Relaxed crystal structures

CsLuZnTe3 (Cmcm), relaxed in r2SCAN:
{"group": "Cmcm", "cell": {"a": 4.362, "b": 17.107, "c": 11.56}, "sites": [["Cs", "4c", 0, 0.2539, 0.25], ["Lu", "4a", 0, 0, 0], ["Zn", "4c", 0, 0.5381, 0.25], ["Te", "4c", 0, 0.9421, 0.25], ["Te", "8f", 0, 0.382, 0.5555]]}

BaCaMgTe3 (Cmcm), relaxed in r2SCAN:
{"group": "Cmcm", "cell": {"a": 4.623, "b": 15.33, "c": 11.849}, "sites": [["Ba", "4c", 0, 0.2456, 0.25], ["Ca", "4a", 0, 0, 0], ["Mg", "4c", 0, 0.528, 0.25], ["Te", "4c", 0, 0.9217, 0.25], ["Te", "8f", 0, 0.3631, 0.5653]]}

BaCaMgTe2Se (Cmcm), relaxed in r2SCAN:
{"group": "Cmcm", "cell": {"a": 4.51, "b": 15.054, "c": 11.343}, "sites": [["Ba", "4c", 0, 0.2616, 0.25], ["Ca", "4a", 0, 0, 0], ["Mg", "4c", 0, 0.5273, 0.25], ["Se", "4c", 0, 0.9337, 0.25], ["Te", "8f", 0, 0.3588, 0.5607]]}

NaBaAlTe3 (Cmcm), no spin, relaxed in r2SCAN:
{"group": "Cmcm", "cell": {"a": 4.452, "b": 15.359, "c": 12.026}, "sites": [["Ba", "4c", 0, 0.2564, 0.25], ["Na", "4a", 0, 0, 0], ["Al", "4c", 0, 0.5459, 0.25], ["Te", "4c", 0, 0.9397, 0.25], ["Te", "8f", 0, 0.3569, 0.5757]]}

KYMgTe3 (Cmcm), relaxed in r2SCAN:
{"group": "Cmcm", "cell": {"a": 4.494, "b": 15.785, "c": 11.855}, "sites": [["K", "4c", 0, 0.2493, 0.25], ["Y", "4a", 0, 0, 0], ["Mg", "4c", 0, 0.5335, 0.25], ["Te", "4c", 0, 0.9275, 0.25], ["Te", "8f", 0, 0.3708, 0.5566]]}

CsYMgTe3 (Cmcm), relaxed in r2SCAN:
{"group": "Cmcm", "cell": {"a": 4.536, "b": 17.083, "c": 11.904}, "sites": [["Cs", "4c", 0, 0.255, 0.25], ["Y", "4a", 0, 0, 0], ["Mg", "4c", 0, 0.5372, 0.25], ["Te", "4c", 0, 0.9399, 0.25], ["Te", "8f", 0, 0.3799, 0.5517]]}
